Relaxed structures from a DFT study of gaseous GeHEt2; name: diethylhydridogermanium

They can include metastable forms and fragments. An ion may have rearranged or come apart. Learned potentials proposed many of the starting structures.

The neutral form of GeHEt2 (4 C, 1 Ge and 11 H atoms, doublet), relaxed in ωB97X-D3(BJ):
16
pbc="F F F"
Ge -0.659 -0.807 1.114
H -1.925 -1.675 0.859
C -1.37 1.264 -0.801
C -1.067 1.072 0.689
H -2.228 0.649 -1.12
H -1.611 2.315 -1.035
H -0.511 0.977 -1.429
H -0.209 1.693 0.996
H -1.921 1.389 1.307
C 2.054 -0.544 0.042
C 0.818 -1.444 -0.021
H 1.819 0.487 -0.268
H 2.46 -0.491 1.065
H 2.859 -0.909 -0.616
H 1.065 -2.476 0.271
H 0.427 -1.499 -1.053

The cation of GeHEt2 (4 C, 1 Ge and 11 H atoms, charge +1, singlet), relaxed in ωB97X-D3(BJ):
16
pbc="F F F"
Ge -0.256 -0.492 -0.803
H -0.863 -0.816 -2.173
C -1.261 2.236 -0.991
C -0.488 1.266 -0.092
H -2.279 1.876 -1.197
H -1.347 3.215 -0.498
H -0.752 2.391 -1.954
H 0.531 1.626 0.149
H -0.97 1.123 0.894
C 1.267 -1.473 1.476
C 0.694 -1.873 0.113
H 1.99 -0.648 1.389
H 0.476 -1.165 2.177
H 1.792 -2.328 1.926
H -0.01 -2.724 0.178
H 1.474 -2.215 -0.594

The anion of GeHEt2 (4 C, 1 Ge and 11 H atoms, charge -1, singlet), relaxed in ωB97X-D3(BJ):
16
pbc="F F F"
Ge -1.238 -1.186 0.258
H -0.873 -1.558 1.794
C -1.123 1.588 -0.808
C -1.199 0.843 0.526
H -1.942 1.272 -1.48
H -1.18 2.692 -0.709
H -0.18 1.359 -1.336
H -0.362 1.149 1.179
H -2.127 1.122 1.059
C 1.787 -0.709 0.321
C 0.67 -1.42 -0.445
H 1.65 0.386 0.301
H 1.78 -1.008 1.383
H 2.802 -0.915 -0.079
H 0.86 -2.51 -0.46
H 0.678 -1.104 -1.506
